Relaxed structures from a DFT study of these cases:
- the reaction O-H* + MoOCl4 → O-MoOCl3* + HCl at a full inhibitor layer of (dimethylamino)trimethylsilane (bound by SiMe3(NMe2) + H* → SiC3H9* + C2H7N; 2.7 per nm²), less one molecule per cell, on amorphous Al2O3 with 7.2 OH per nm²
- MoOCl4 adsorbed on a full inhibitor layer of (dimethylamino)trimethylsilane (bound by SiMe3(NMe2) + H* → SiC3H9* + C2H7N; 2.7 per nm²), less one molecule per cell, on amorphous Al2O3 with 7.2 OH per nm²
- the reaction O-[C3H9Si]* + MoOCl4 → O-MoOCl3* + [C3H9Si]Cl at a full inhibitor layer of (dimethylamino)trimethylsilane (bound by SiMe3(NMe2) + H* → SiC3H9* + C2H7N; 2.7 per nm²), less one molecule per cell, on amorphous Al2O3 with 7.2 OH per nm²
- the reaction O-[C3H9Si]* + MoOCl4 → O-MoCl4(O[C3H9Si])* at a full inhibitor layer of (dimethylamino)trimethylsilane (bound by SiMe3(NMe2) + H* → SiC3H9* + C2H7N; 2.7 per nm²) on amorphous Al2O3 with 7.2 OH per nm²
- the reaction O-H* + MoOCl4 → O-MoOCl3* + HCl at a full inhibitor layer of (dimethylamino)trimethylsilane (bound by SiMe3(NMe2) + H* → SiC3H9* + C2H7N; 2.7 per nm²) on amorphous Al2O3 with 7.2 OH per nm²
- MoOCl4 adsorbed on a full inhibitor layer of (dimethylamino)trimethylsilane (bound by SiMe3(NMe2) + H* → SiC3H9* + C2H7N; 2.7 per nm²) on amorphous Al2O3 with 7.2 OH per nm²

They can include metastable forms and reference structures, such as a clean host or a free molecule. Learned potentials proposed many of the starting structures, and made any amorphous part.

A slab (Al36C9Cl4H38MoO62Si3), relaxed in r2SCAN+rVV10 with the first 52 atoms held:
153
Lattice="10.3634 0 0 -0.0736 10.699 0 0 0 30" pbc="T T F"
H 0.559 4.656 6
H 9.607 0.713 6.199
H 5.632 10.403 6.731
O 0.467 5.129 6.829
O 9.748 10.666 6.761
H 9.216 6.821 7.071
O 5.081 10.394 7.52
H 5.85 3.325 7.611
H 1.074 0.032 7.696
O 8.667 6.339 7.703
O 9.895 2.857 7.856
O 7.309 9.059 7.923
O 7.394 1.112 8.008
O 5.21 2.731 8.013
O 2.407 3.369 8.13
Al 9.449 4.684 8.081
Al 1.776 5.05 8.104
O 2.843 6.349 8.106
Al 8.641 10.293 8.097
O 1.708 0.529 8.281
Al 1.059 2.227 8.485
Al 5.694 1.061 8.626
O 7.882 4.029 8.639
O 9.609 8.793 8.656
Al 8.473 2.212 8.85
Al 5.698 9.097 8.78
Al 8.071 7.672 8.858
O 3.776 9.044 9.201
Al 3.864 3.176 9.336
O 0.419 4.942 9.326
O 9.387 0.712 9.424
Al 3.141 7.388 9.432
O 4.031 1.361 9.509
O 6.329 7.542 9.528
Al 2.936 10.63 9.5
O 5.972 10.427 9.972
Al 6.879 4.149 10.114
O 0.801 2.328 10.245
O 5.134 4.168 10.174
Al 10.305 8.272 10.16
O 1.593 7.613 10.329
O 9.011 7.104 10.36
O 7.605 2.534 10.503
O 2.728 4.054 10.619
Al 0.226 0.58 10.739
O 4.096 6.629 10.674
Al 0.954 4.024 10.781
O 1.936 10.629 10.955
O 7.274 5.504 11.122
Al 5.875 6.843 11.183
O 9.971 9.604 11.252
Al 4.009 4.947 11.604
Al 5.88 10.121 11.639
Al 8.891 5.925 11.707
O 10.068 4.551 11.959
Al 8.003 1.817 12.092
Al 1.995 7.289 12.085
O 9.722 1.311 12.202
O 6.374 8.452 12.182
O 4.377 10.535 12.494
O 6.868 0.557 12.58
O 2.473 5.659 12.556
O 5.236 5.969 12.615
O 0.287 7.451 12.688
Al 2.54 10.395 12.7
O 4.502 3.594 12.792
Al 10.088 9.149 12.905
O 2.749 8.531 13.088
O 7.608 3.118 13.18
O 2.283 1.447 13.274
O 8.632 5.933 13.516
O 0.881 10.24 13.539
Al 0.352 1.219 13.721
Al 3.497 2.549 13.767
Al 6.011 3.336 13.807
Al 9.704 4.349 13.837
Al 7.071 8.518 13.858
Al 5.329 0.235 14.032
O 8.82 8.625 13.975
Al 2.261 5.414 14.289
Al 5.149 6.148 14.317
O 0.204 2.877 14.384
O 5.041 1.912 14.49
O 0.56 5.529 14.548
Al 9.966 7.06 14.464
O 2.573 3.726 14.747
H 1.617 3.347 14.796
O 6.512 7.146 14.772
O 6.57 9.977 14.776
O 9.38 0.819 14.935
O 6.039 4.72 14.927
O 3.51 6.556 14.863
O 3.8 10.044 14.897
Al 2.859 8.338 14.974
Al 7.651 5.629 15.105
O 1.012 8.047 15.223
O 8.653 4.165 15.36
Al 7.963 10.675 15.688
Al 9.195 2.499 15.769
H 3.698 10.309 15.825
H 1.948 1.182 16.048
O 8.86 6.768 15.954
O 7.55 1.641 16.234
H 0.899 8.207 16.171
H 8.523 7.602 16.332
H 3.331 2.08 16.695
O 3.069 8.459 16.733
H 1.208 4.939 16.846
H 6.909 1.939 16.888
O 8.247 9.511 16.932
C 2.408 1.566 16.965
H 6.05 7.254 17.113
O 10.074 2.425 17.253
H 4.837 5.964 17.313
H 2.668 0.696 17.572
H 0.683 10.181 17.59
C 1.608 4.497 17.761
H 2.68 4.699 17.823
C 5.263 6.866 17.763
H 5.49 10.12 17.777
Si 1.179 2.677 17.885
Si 3.952 8.175 18.065
H 0.641 8.491 18.131
Cl 5.283 2.781 18.373
C 0.311 9.509 18.365
Si 8.818 9.587 18.474
Cl 7.937 4.376 18.631
H 1.121 5.016 18.593
C 4.828 9.758 18.572
H 5.723 6.577 18.71
H 8.783 1.334 18.83
H 4.114 10.549 18.818
H 8.484 7.177 18.919
H 2.2 6.852 19.249
H 7.241 0.537 19.267
C 8.331 0.465 19.314
H 0.803 9.775 19.301
C 8.24 8.103 19.445
C 2.938 7.604 19.529
H 5.443 9.593 19.46
H 7.167 8.108 19.637
C 1.224 2.236 19.698
H 0.972 1.192 19.884
H 2.415 8.424 20.022
H 2.225 2.414 20.103
Mo 6.502 3.552 20.2
H 0.522 2.856 20.263
H 3.606 7.148 20.266
H 8.622 0.461 20.368
H 8.753 8.073 20.411
O 5.646 4.883 20.677
Cl 5.506 1.847 21.356
Cl 8.242 3.473 21.665

A slab (Al36C9Cl4H38MoO62Si3), relaxed in r2SCAN+rVV10 with the first 52 atoms held:
153
Lattice="10.3634 0 0 -0.0736 10.699 0 0 0 30" pbc="T T F"
H 0.559 4.656 6
H 9.607 0.713 6.199
H 5.632 10.403 6.731
O 0.467 5.129 6.829
O 9.748 10.666 6.761
H 9.216 6.821 7.071
O 5.081 10.394 7.52
H 5.85 3.325 7.611
H 1.074 0.032 7.696
O 8.667 6.339 7.703
O 9.895 2.857 7.856
O 7.309 9.059 7.923
O 7.394 1.112 8.008
O 5.21 2.731 8.013
O 2.407 3.369 8.13
Al 9.449 4.684 8.081
Al 1.776 5.05 8.104
O 2.843 6.349 8.106
Al 8.641 10.293 8.097
O 1.708 0.529 8.281
Al 1.059 2.227 8.485
Al 5.694 1.061 8.626
O 7.882 4.029 8.639
O 9.609 8.793 8.656
Al 8.473 2.212 8.85
Al 5.698 9.097 8.78
Al 8.071 7.672 8.858
O 3.776 9.044 9.201
Al 3.864 3.176 9.336
O 0.419 4.942 9.326
O 9.387 0.712 9.424
Al 3.141 7.388 9.432
O 4.031 1.361 9.509
O 6.329 7.542 9.528
Al 2.936 10.63 9.5
O 5.972 10.427 9.972
Al 6.879 4.149 10.114
O 0.801 2.328 10.245
O 5.134 4.168 10.174
Al 10.305 8.272 10.16
O 1.593 7.613 10.329
O 9.011 7.104 10.36
O 7.605 2.534 10.503
O 2.728 4.054 10.619
Al 0.226 0.58 10.739
O 4.096 6.629 10.674
Al 0.954 4.024 10.781
O 1.936 10.629 10.955
O 7.274 5.504 11.122
Al 5.875 6.843 11.183
O 9.971 9.604 11.252
Al 4.009 4.947 11.604
Al 5.886 10.123 11.643
Al 8.89 5.925 11.7
O 10.066 4.553 11.957
Al 8.013 1.814 12.089
Al 1.995 7.282 12.085
O 9.735 1.314 12.207
O 6.371 8.446 12.183
O 4.387 10.539 12.507
O 6.888 0.548 12.581
O 2.472 5.651 12.565
O 5.236 5.972 12.616
O 0.287 7.451 12.682
Al 2.55 10.395 12.695
O 4.49 3.6 12.81
Al 10.095 9.152 12.903
O 2.755 8.53 13.079
O 7.607 3.115 13.172
O 2.298 1.446 13.304
O 8.626 5.947 13.504
O 0.898 10.237 13.524
Al 0.386 1.225 13.724
Al 3.502 2.554 13.803
Al 6.015 3.332 13.806
Al 9.704 4.351 13.831
Al 7.068 8.503 13.858
O 8.818 8.635 13.968
Al 5.344 0.227 14.052
Al 2.255 5.403 14.301
Al 5.138 6.146 14.318
O 0.208 2.887 14.382
Al 9.96 7.058 14.449
O 5.051 1.908 14.498
O 0.554 5.528 14.542
O 2.578 3.721 14.806
O 6.496 7.147 14.798
O 6.594 9.963 14.779
H 1.621 3.347 14.857
O 6.038 4.721 14.916
O 3.499 6.557 14.863
O 3.836 10.023 14.914
O 9.457 0.817 14.954
Al 2.846 8.337 14.957
Al 7.647 5.635 15.087
O 0.996 8.047 15.2
O 8.636 4.17 15.336
Al 8.032 10.637 15.642
Al 9.194 2.505 15.748
O 8.858 6.766 15.937
H 3.778 10.207 15.865
H 0.885 8.207 16.147
O 7.564 1.588 16.154
H 8.55 7.604 16.335
O 3.012 8.483 16.715
H 6.904 1.878 16.791
O 8.423 9.495 16.878
H 0.707 5.549 17.138
H 5.466 6.438 17.177
O 9.971 2.575 17.287
H 1.992 4.366 17.436
H 3.944 5.615 17.553
H 5.991 9.175 17.601
H 0.523 0.525 17.656
H 1.156 9.59 17.727
Cl 3.129 1.582 17.779
Cl 5.692 3.323 17.87
C 1.15 4.894 17.894
C 4.635 6.389 17.888
H 8.24 5.132 18.117
Si 3.82 8.058 18.059
C 0.473 10.286 18.216
C 5.217 9.26 18.369
Si 9.081 9.678 18.381
H 4.867 10.294 18.394
Si 10.236 3.653 18.471
H 1.537 5.505 18.711
H 9.621 7.277 18.658
H 5.056 6.075 18.848
H 8.294 1.232 18.905
C 8.659 4.55 18.941
C 9.038 8.015 19.215
H 0.879 10.499 19.21
H 7.928 3.803 19.259
H 1.733 7.562 19.334
H 8.017 7.633 19.294
H 5.686 9.047 19.334
C 8.21 0.247 19.372
Mo 4.312 2.521 19.524
H 7.081 10.693 19.467
C 2.694 8.031 19.552
H 8.833 5.227 19.78
H 1.158 2.024 19.872
O 3.389 3.827 19.929
H 2.489 9.037 19.919
C 0.409 2.796 20.044
H 9.456 8.073 20.224
H 8.624 0.327 20.38
H 3.163 7.47 20.366
H 9.914 2.316 20.518
Cl 3.579 0.803 20.838
H 0.818 3.517 20.756
Cl 6.101 2.723 20.931

A slab (Al36C9Cl4H38MoO62Si3), relaxed in r2SCAN+rVV10 with the first 52 atoms held:
153
Lattice="10.3634 0 0 -0.0736 10.699 0 0 0 30" pbc="T T F"
H 0.559 4.656 6
H 9.607 0.713 6.199
H 5.632 10.403 6.731
O 0.467 5.129 6.829
O 9.748 10.666 6.761
H 9.216 6.821 7.071
O 5.081 10.394 7.52
H 5.85 3.325 7.611
H 1.074 0.032 7.696
O 8.667 6.339 7.703
O 9.895 2.857 7.856
O 7.309 9.059 7.923
O 7.394 1.112 8.008
O 5.21 2.731 8.013
O 2.407 3.369 8.13
Al 9.449 4.684 8.081
Al 1.776 5.05 8.104
O 2.843 6.349 8.106
Al 8.641 10.293 8.097
O 1.708 0.529 8.281
Al 1.059 2.227 8.485
Al 5.694 1.061 8.626
O 7.882 4.029 8.639
O 9.609 8.793 8.656
Al 8.473 2.212 8.85
Al 5.698 9.097 8.78
Al 8.071 7.672 8.858
O 3.776 9.044 9.201
Al 3.864 3.176 9.336
O 0.419 4.942 9.326
O 9.387 0.712 9.424
Al 3.141 7.388 9.432
O 4.031 1.361 9.509
O 6.329 7.542 9.528
Al 2.936 10.63 9.5
O 5.972 10.427 9.972
Al 6.879 4.149 10.114
O 0.801 2.328 10.245
O 5.134 4.168 10.174
Al 10.305 8.272 10.16
O 1.593 7.613 10.329
O 9.011 7.104 10.36
O 7.605 2.534 10.503
O 2.728 4.054 10.619
Al 0.226 0.58 10.739
O 4.096 6.629 10.674
Al 0.954 4.024 10.781
O 1.936 10.629 10.955
O 7.274 5.504 11.122
Al 5.875 6.843 11.183
O 9.971 9.604 11.252
Al 4.009 4.947 11.604
Al 5.88 10.121 11.639
Al 8.891 5.924 11.707
O 10.068 4.551 11.961
Al 8.004 1.817 12.092
Al 1.994 7.289 12.084
O 9.724 1.312 12.202
O 6.372 8.452 12.184
O 4.377 10.535 12.495
O 6.869 0.556 12.581
O 2.472 5.659 12.555
O 5.236 5.969 12.615
O 0.287 7.45 12.688
Al 2.54 10.393 12.7
O 4.501 3.594 12.793
Al 10.087 9.149 12.904
O 2.749 8.53 13.088
O 7.61 3.116 13.183
O 2.284 1.445 13.278
O 8.631 5.933 13.517
O 0.881 10.238 13.54
Al 0.353 1.219 13.721
Al 3.496 2.549 13.768
Al 6.012 3.334 13.808
Al 9.703 4.348 13.837
Al 7.071 8.517 13.859
Al 5.328 0.233 14.034
O 8.819 8.624 13.974
Al 2.26 5.412 14.286
Al 5.15 6.145 14.317
O 0.207 2.877 14.387
O 5.041 1.911 14.491
O 0.559 5.528 14.547
Al 9.965 7.059 14.462
O 2.57 3.725 14.746
H 1.611 3.345 14.79
O 6.511 7.146 14.777
O 6.571 9.977 14.777
O 9.382 0.82 14.934
O 6.04 4.718 14.927
O 3.51 6.552 14.862
O 3.801 10.042 14.9
Al 2.861 8.335 14.974
Al 7.652 5.629 15.105
O 1.013 8.045 15.223
O 8.653 4.164 15.361
Al 7.965 10.676 15.686
Al 9.196 2.499 15.769
H 3.705 10.301 15.83
O 8.861 6.768 15.953
H 1.957 1.166 16.097
O 7.551 1.639 16.235
H 0.898 8.201 16.172
H 8.525 7.603 16.33
H 3.32 2.129 16.695
O 3.076 8.45 16.732
H 1.222 4.948 16.838
H 6.913 1.934 16.894
O 8.258 9.512 16.926
C 2.419 1.592 16.995
H 6.029 7.179 17.114
O 10.07 2.422 17.255
H 4.797 5.91 17.323
H 2.718 0.749 17.623
H 0.689 10.229 17.589
C 1.583 4.514 17.774
C 5.237 6.808 17.767
H 5.556 10.037 17.786
Si 1.167 2.693 17.899
H 2.651 4.723 17.88
Si 3.951 8.145 18.065
H 0.681 8.536 18.12
Cl 5.285 2.77 18.391
C 0.328 9.544 18.358
Si 8.835 9.583 18.467
H 1.059 5.038 18.58
C 4.868 9.705 18.571
Cl 7.94 4.363 18.685
H 5.694 6.518 18.715
H 8.768 1.321 18.843
H 4.175 10.521 18.795
H 8.596 7.163 18.896
C 8.324 0.444 19.321
H 7.233 0.506 19.276
H 2.163 6.871 19.256
H 0.811 9.814 19.299
C 8.287 8.074 19.414
C 2.924 7.603 19.53
H 5.461 9.53 19.473
H 7.207 8.028 19.559
C 1.192 2.265 19.717
H 0.946 1.221 19.91
H 2.426 8.439 20.021
H 2.185 2.459 20.135
Mo 6.5 3.511 20.233
H 0.475 2.884 20.263
H 3.58 7.131 20.268
H 8.618 0.435 20.375
H 8.758 8.062 20.402
O 5.639 4.831 20.727
Cl 5.504 1.787 21.363
Cl 8.234 3.414 21.707

A slab (Al36C9H38O61Si3), relaxed in r2SCAN+rVV10 with the first 52 atoms held:
147
Lattice="10.3634 0 0 -0.0736 10.699 0 0 0 27.5" pbc="T T F"
H 0.559 4.656 6
H 9.607 0.713 6.199
H 5.632 10.403 6.731
O 0.467 5.129 6.829
O 9.748 10.666 6.761
H 9.216 6.821 7.071
O 5.081 10.394 7.52
H 5.85 3.325 7.611
H 1.074 0.032 7.696
O 8.667 6.339 7.703
O 9.895 2.857 7.856
O 7.309 9.059 7.923
O 7.394 1.112 8.008
O 5.21 2.731 8.013
O 2.407 3.369 8.13
Al 9.449 4.684 8.081
Al 1.776 5.05 8.104
O 2.843 6.349 8.106
Al 8.641 10.293 8.097
O 1.708 0.529 8.281
Al 1.059 2.227 8.485
Al 5.694 1.061 8.626
O 7.882 4.029 8.639
O 9.609 8.793 8.656
Al 8.473 2.212 8.85
Al 5.698 9.097 8.78
Al 8.071 7.672 8.858
O 3.776 9.044 9.201
Al 3.864 3.176 9.336
O 0.419 4.942 9.326
O 9.387 0.712 9.424
Al 3.141 7.388 9.432
O 4.031 1.361 9.509
O 6.329 7.542 9.528
Al 2.936 10.63 9.5
O 5.972 10.427 9.972
Al 6.879 4.149 10.114
O 0.801 2.328 10.245
O 5.134 4.168 10.174
Al 10.305 8.272 10.16
O 1.593 7.613 10.329
O 9.011 7.104 10.36
O 7.605 2.534 10.503
O 2.728 4.054 10.619
Al 0.226 0.58 10.739
O 4.096 6.629 10.674
Al 0.954 4.024 10.781
O 1.936 10.629 10.955
O 7.274 5.504 11.122
Al 5.875 6.843 11.183
O 9.971 9.604 11.252
Al 4.009 4.947 11.604
Al 5.877 10.123 11.642
Al 8.892 5.922 11.706
O 10.066 4.547 11.959
Al 8.006 1.814 12.091
Al 1.992 7.288 12.085
O 9.728 1.315 12.203
O 6.366 8.451 12.186
O 4.377 10.533 12.507
O 6.873 0.554 12.58
O 2.47 5.657 12.553
O 5.236 5.967 12.614
O 0.286 7.448 12.685
Al 2.538 10.39 12.702
O 4.498 3.594 12.799
Al 10.086 9.146 12.902
O 2.746 8.531 13.088
O 7.613 3.113 13.183
O 2.291 1.437 13.303
O 8.629 5.93 13.512
O 0.879 10.236 13.538
Al 0.358 1.219 13.725
Al 3.501 2.549 13.783
Al 6.015 3.331 13.807
Al 9.699 4.342 13.838
Al 7.069 8.515 13.861
Al 5.329 0.229 14.046
O 8.817 8.622 13.969
Al 2.258 5.405 14.283
Al 5.148 6.141 14.316
O 0.214 2.879 14.391
O 5.047 1.909 14.497
O 0.556 5.524 14.542
Al 9.964 7.055 14.46
H 1.61 3.344 14.8
O 2.571 3.723 14.765
O 6.505 7.146 14.783
O 6.581 9.979 14.781
O 9.386 0.832 14.933
O 6.042 4.716 14.923
O 3.507 6.545 14.854
O 3.821 10.021 14.922
Al 2.856 8.325 14.972
Al 7.652 5.627 15.098
O 1.007 8.043 15.216
O 8.65 4.16 15.361
Al 7.988 10.664 15.683
Al 9.21 2.504 15.783
O 8.859 6.765 15.944
H 3.765 10.223 15.87
H 0.895 8.199 16.164
H 2.281 1.51 16.321
O 7.567 1.619 16.27
H 8.531 7.604 16.32
O 3.064 8.421 16.729
H 1.196 5.059 16.844
O 8.312 9.483 16.896
H 7.013 1.851 17.016
H 5.911 6.894 17.115
C 2.514 1.861 17.333
H 3.447 2.429 17.283
O 10.072 2.456 17.272
H 4.558 5.77 17.356
H 5.807 9.708 17.6
H 0.654 10.401 17.569
C 5.091 6.622 17.784
H 2.684 0.972 17.944
C 1.38 4.709 17.862
Si 1.075 2.87 18.035
Si 3.966 8.105 18.041
H 0.851 8.717 18.082
H 2.393 4.993 18.158
C 0.377 9.669 18.331
Si 8.888 9.548 18.44
C 5.057 9.586 18.387
H 0.68 5.253 18.504
H 4.472 10.507 18.462
H 5.532 6.298 18.73
H 8.745 7.095 18.742
H 8.743 1.257 18.912
C 8.315 0.349 19.344
H 7.226 0.419 19.313
C 8.404 7.968 19.306
H 5.594 9.466 19.331
H 0.822 9.991 19.275
H 2.114 7.101 19.399
H 7.323 7.882 19.429
C 2.947 7.784 19.577
C 0.94 2.499 19.861
H 2.543 8.707 19.994
H 0.793 1.435 20.05
H 0.098 3.035 20.307
H 3.587 7.333 20.34
H 8.86 7.917 20.299
H 8.612 0.313 20.396
H 1.846 2.811 20.387

A slab (Al36C9H38O61Si3), relaxed in r2SCAN+rVV10 with the first 52 atoms held:
147
Lattice="10.3634 0 0 -0.0736 10.699 0 0 0 27.5" pbc="T T F"
H 0.559 4.656 6
H 9.607 0.713 6.199
H 5.632 10.403 6.731
O 0.467 5.129 6.829
O 9.748 10.666 6.761
H 9.216 6.821 7.071
O 5.081 10.394 7.52
H 5.85 3.325 7.611
H 1.074 0.032 7.696
O 8.667 6.339 7.703
O 9.895 2.857 7.856
O 7.309 9.059 7.923
O 7.394 1.112 8.008
O 5.21 2.731 8.013
O 2.407 3.369 8.13
Al 9.449 4.684 8.081
Al 1.776 5.05 8.104
O 2.843 6.349 8.106
Al 8.641 10.293 8.097
O 1.708 0.529 8.281
Al 1.059 2.227 8.485
Al 5.694 1.061 8.626
O 7.882 4.029 8.639
O 9.609 8.793 8.656
Al 8.473 2.212 8.85
Al 5.698 9.097 8.78
Al 8.071 7.672 8.858
O 3.776 9.044 9.201
Al 3.864 3.176 9.336
O 0.419 4.942 9.326
O 9.387 0.712 9.424
Al 3.141 7.388 9.432
O 4.031 1.361 9.509
O 6.329 7.542 9.528
Al 2.936 10.63 9.5
O 5.972 10.427 9.972
Al 6.879 4.149 10.114
O 0.801 2.328 10.245
O 5.134 4.168 10.174
Al 10.305 8.272 10.16
O 1.593 7.613 10.329
O 9.011 7.104 10.36
O 7.605 2.534 10.503
O 2.728 4.054 10.619
Al 0.226 0.58 10.739
O 4.096 6.629 10.674
Al 0.954 4.024 10.781
O 1.936 10.629 10.955
O 7.274 5.504 11.122
Al 5.875 6.843 11.183
O 9.971 9.604 11.252
Al 4.009 4.947 11.604
Al 5.877 10.12 11.641
Al 8.89 5.926 11.701
O 10.065 4.554 11.953
Al 8.005 1.814 12.092
Al 1.998 7.281 12.084
O 9.726 1.309 12.204
O 6.373 8.455 12.193
O 4.381 10.541 12.505
O 6.869 0.551 12.588
O 2.475 5.65 12.564
O 5.241 5.97 12.614
O 0.291 7.451 12.681
Al 2.545 10.395 12.694
O 4.492 3.6 12.807
Al 10.096 9.15 12.902
O 2.754 8.531 13.079
O 7.601 3.115 13.174
O 2.297 1.44 13.301
O 8.63 5.943 13.505
O 0.89 10.239 13.533
Al 0.373 1.226 13.721
Al 3.503 2.549 13.792
Al 6.012 3.34 13.81
Al 9.708 4.355 13.825
Al 7.08 8.523 13.871
Al 5.363 0.236 14.039
O 8.828 8.626 13.969
Al 2.262 5.398 14.301
Al 5.151 6.149 14.316
O 0.217 2.891 14.361
Al 9.969 7.059 14.448
O 5.052 1.911 14.5
O 0.559 5.527 14.536
H 1.621 3.341 14.841
O 2.58 3.713 14.799
O 6.507 7.155 14.79
O 6.616 9.991 14.801
O 9.42 0.847 14.948
O 6.044 4.726 14.926
O 3.513 6.545 14.859
O 3.869 10.003 14.914
Al 2.865 8.326 14.955
Al 7.656 5.637 15.091
O 1.017 8.035 15.206
O 8.65 4.172 15.34
Al 8.027 10.673 15.7
Al 9.237 2.526 15.764
O 8.868 6.766 15.94
H 3.844 10.158 15.871
H 0.923 8.142 16.162
O 7.601 1.629 16.282
H 8.56 7.601 16.342
O 3.052 8.436 16.711
O 8.43 9.518 16.914
H 7.022 1.88 17.003
H 0.743 5.601 17.093
O 10.145 2.58 17.223
H 5.834 6.931 17.197
H 2.151 4.559 17.371
H 0.657 0.473 17.593
H 4.505 5.832 17.623
H 1.221 9.515 17.632
H 5.786 9.804 17.605
C 1.252 4.979 17.833
C 5.047 6.73 17.93
Si 3.914 8.217 18.068
C 0.577 10.229 18.145
H 8.379 4.903 18.317
C 4.982 9.733 18.344
H 4.382 10.649 18.316
Si 0.127 3.609 18.433
Si 9.184 9.662 18.38
H 9.641 7.231 18.604
H 1.574 5.613 18.66
H 5.534 6.517 18.886
H 8.515 1.231 18.977
C 8.902 4.347 19.101
H 1.034 10.421 19.119
C 9.117 7.988 19.194
H 1.823 7.63 19.303
H 8.085 7.645 19.318
H 5.452 9.689 19.33
C 8.403 0.247 19.436
H 1.932 2.237 19.442
H 8.231 3.569 19.473
H 7.341 0.048 19.579
C 2.804 8.027 19.567
C 1.015 2.705 19.808
H 9.087 5.042 19.923
H 2.643 8.987 20.061
H 0.395 1.923 20.248
H 9.581 8.013 20.183
H 3.252 7.351 20.3
H 8.87 0.295 20.423
H 1.292 3.401 20.605

A slab (Al36C9Cl4H38MoO62Si3), relaxed in r2SCAN+rVV10 with the first 52 atoms held:
153
Lattice="10.3634 0 0 -0.0736 10.699 0 0 0 30" pbc="T T F"
H 0.559 4.656 6
H 9.607 0.713 6.199
H 5.632 10.403 6.731
O 0.467 5.129 6.829
O 9.748 10.666 6.761
H 9.216 6.821 7.071
O 5.081 10.394 7.52
H 5.85 3.325 7.611
H 1.074 0.032 7.696
O 8.667 6.339 7.703
O 9.895 2.857 7.856
O 7.309 9.059 7.923
O 7.394 1.112 8.008
O 5.21 2.731 8.013
O 2.407 3.369 8.13
Al 9.449 4.684 8.081
Al 1.776 5.05 8.104
O 2.843 6.349 8.106
Al 8.641 10.293 8.097
O 1.708 0.529 8.281
Al 1.059 2.227 8.485
Al 5.694 1.061 8.626
O 7.882 4.029 8.639
O 9.609 8.793 8.656
Al 8.473 2.212 8.85
Al 5.698 9.097 8.78
Al 8.071 7.672 8.858
O 3.776 9.044 9.201
Al 3.864 3.176 9.336
O 0.419 4.942 9.326
O 9.387 0.712 9.424
Al 3.141 7.388 9.432
O 4.031 1.361 9.509
O 6.329 7.542 9.528
Al 2.936 10.63 9.5
O 5.972 10.427 9.972
Al 6.879 4.149 10.114
O 0.801 2.328 10.245
O 5.134 4.168 10.174
Al 10.305 8.272 10.16
O 1.593 7.613 10.329
O 9.011 7.104 10.36
O 7.605 2.534 10.503
O 2.728 4.054 10.619
Al 0.226 0.58 10.739
O 4.096 6.629 10.674
Al 0.954 4.024 10.781
O 1.936 10.629 10.955
O 7.274 5.504 11.122
Al 5.875 6.843 11.183
O 9.971 9.604 11.252
Al 4.009 4.947 11.604
Al 5.9 10.118 11.638
Al 8.893 5.91 11.709
O 10.05 4.501 11.968
Al 8 1.826 12.106
Al 1.983 7.274 12.066
O 9.733 1.339 12.201
O 6.358 8.457 12.197
O 4.389 10.568 12.45
O 2.433 5.627 12.534
O 6.885 0.544 12.618
O 5.222 5.98 12.602
O 4.55 3.592 12.749
O 0.283 7.444 12.685
Al 2.575 10.409 12.727
Al 10.096 9.169 12.928
O 2.689 8.569 13.031
O 2.303 1.572 13.176
O 7.679 3.189 13.156
Al 0.538 1.384 13.548
O 8.598 5.911 13.505
O 0.827 10.353 13.596
Al 3.564 2.588 13.755
Al 6.061 3.36 13.797
Al 9.546 4.236 13.861
Al 7.049 8.541 13.894
O 8.795 8.615 13.922
Al 5.328 0.251 14.003
Al 2.195 5.422 14.268
Al 5.106 6.172 14.297
Al 9.933 7.003 14.419
O 5.082 1.927 14.456
O 10.284 2.665 14.535
O 0.494 5.42 14.532
O 3.447 6.613 14.737
O 3.575 10.192 14.735
O 2.794 3.825 14.805
O 6.467 7.159 14.798
O 6.019 4.754 14.87
Al 2.836 8.367 14.915
O 6.343 9.862 14.873
Al 7.603 5.694 15.109
O 0.996 8.005 15.176
O 8.551 4.222 15.428
O 8.093 1.226 15.527
H 2.412 3.457 15.624
H 3.426 10.497 15.646
Al 9.028 2.598 15.947
O 8.846 6.8 15.903
H 0.826 8.201 16.109
Al 7.34 10.542 16.237
H 8.55 7.657 16.291
O 3.223 8.514 16.619
H 4.678 5.543 16.788
Cl 2.618 1.638 16.882
H 2.931 5.407 17.026
O 8.284 9.285 16.965
Cl 6.031 3.289 17.425
H 0.403 5.175 17.374
H 1.163 9.514 17.417
C 3.853 5.794 17.452
H 6.193 7.609 17.517
O 6.279 0.411 17.558
O 9.524 2.475 17.577
H 0.318 0.31 17.665
H 1.689 4.046 17.799
Si 3.766 7.606 17.869
H 2.972 2.299 18.056
C 0.446 10.014 18.07
C 0.841 4.602 18.198
H 9.73 6.756 18.243
C 5.539 7.976 18.313
H 4.031 5.243 18.376
Si 9.164 9.209 18.376
H 5.779 9.022 18.472
Mo 5.562 1.503 18.775
Si 9.969 3.377 18.862
H 7.958 4.852 18.943
H 1.236 5.294 18.942
C 9.256 7.446 18.937
H 1.602 7.403 19.017
H 0.968 10.16 19.019
H 8.244 7.081 19.121
H 5.797 7.431 19.228
C 2.606 7.685 19.336
Cl 3.75 2.99 19.535
H 8.466 0.514 19.592
Cl 4.064 10.645 19.646
C 8.543 4.276 19.661
H 1.167 1.658 19.804
H 2.527 8.646 19.835
C 8.396 10.142 19.781
H 9.794 7.397 19.887
O 6.643 1.714 20.012
H 7.383 9.815 20.019
H 2.931 6.948 20.077
C 0.391 2.322 20.188
H 7.874 3.587 20.175
H 8.929 4.975 20.407
H 10.008 1.708 20.695
H 9.011 9.976 20.671
H 0.854 2.963 20.944
